Relaxed surfaces of Hf2Ta2Al3 (P6/mmm)

Miller indices refer to the conventional cell with roughly a = 5.2 Å, c = 5.3 Å. A slab's termination, or an adsorbate's site, needn't be the most stable one. Unless it was free, the lattice is the bulk crystal's, which may come from another functional.

A (0001) slab (6 Al, 4 Hf and 4 Ta atoms), relaxed in r2SCAN with the first 7 atoms held:
14
Lattice="5.2046 0 0 -2.6023 4.5073 0 0 0 24.1903" pbc="T T F"
Al 2.602 0 6.327
Al -1.301 2.254 6.327
Al 1.301 2.254 6.327
Ta 0 0 7.503
Hf 2.602 1.502 8.894
Hf 0 3.005 8.894
Ta 0 0 10.151
Al 2.602 0 11.518
Al -1.301 2.254 11.518
Al 1.301 2.254 11.518
Ta 0 0 12.926
Hf 2.602 1.502 14.164
Hf 0 3.005 14.164
Ta 0 0 15.367

A (0001) slab (6 Al, 4 Hf and 4 Ta atoms), relaxed in r2SCAN with the first 7 atoms held:
14
Lattice="5.2046 0 0 -2.6023 4.5073 0 0 0 24.1903" pbc="T T F"
Ta 0 0 6.319
Hf 2.602 1.502 7.515
Hf 0 3.005 7.515
Ta 0 0 8.764
Al 2.602 0 10.151
Al -1.301 2.254 10.151
Al 1.301 2.254 10.151
Ta 0 0 11.559
Hf 2.602 1.502 12.753
Hf 0 3.005 12.753
Ta 0 0 14.181
Al 2.602 0 15.333
Al -1.301 2.254 15.333
Al 1.301 2.254 15.333

A (0001) slab with S added as an adsorbate (18 Al, 12 Hf, 1 S and 12 Ta atoms), relaxed in r2SCAN with the first 21 atoms held:
43
Lattice="0 9.0146 0 -7.8068 4.5073 0 0 0 24.1903" pbc="T T F"
Al -3.903 2.254 6.327
Al -1.301 2.254 6.327
Al -5.205 4.507 6.327
Al 0 4.507 6.327
Al -6.506 6.761 6.327
Al -3.903 6.761 6.327
Al -1.301 6.761 6.327
Al -2.602 9.015 6.327
Al -6.506 11.268 6.327
Ta 0 0 7.503
Ta -2.602 4.507 7.503
Ta -5.205 9.015 7.503
Hf -2.602 1.502 8.894
Hf -5.205 3.005 8.894
Hf 0 3.005 8.894
Hf -5.205 6.01 8.894
Hf 0 6.01 8.894
Hf -2.602 7.512 8.894
Ta 0 0 10.151
Ta -2.602 4.507 10.151
Ta -5.205 9.015 10.151
Al -3.905 2.263 11.518
Al -1.302 2.253 11.523
Al -5.206 4.507 11.532
Al -0.011 4.513 11.517
Al -6.507 6.749 11.517
Al -3.903 6.758 11.531
Al -1.302 6.76 11.532
Al -2.595 9.009 11.518
Al -6.508 11.27 11.531
Ta -5.206 9.014 12.92
Ta -0.008 0.011 12.959
Ta -2.597 4.495 12.96
Hf -7.745 7.547 14.14
Hf -2.665 10.48 14.148
Hf -5.201 3.006 14.169
Hf -5.211 6.007 14.168
Hf -0.006 6.005 14.168
Hf -2.6 7.515 14.168
Ta -0.105 0.213 15.429
Ta -2.468 4.307 15.43
Ta -5.181 9.026 15.364
S -1.293 2.257 16.211
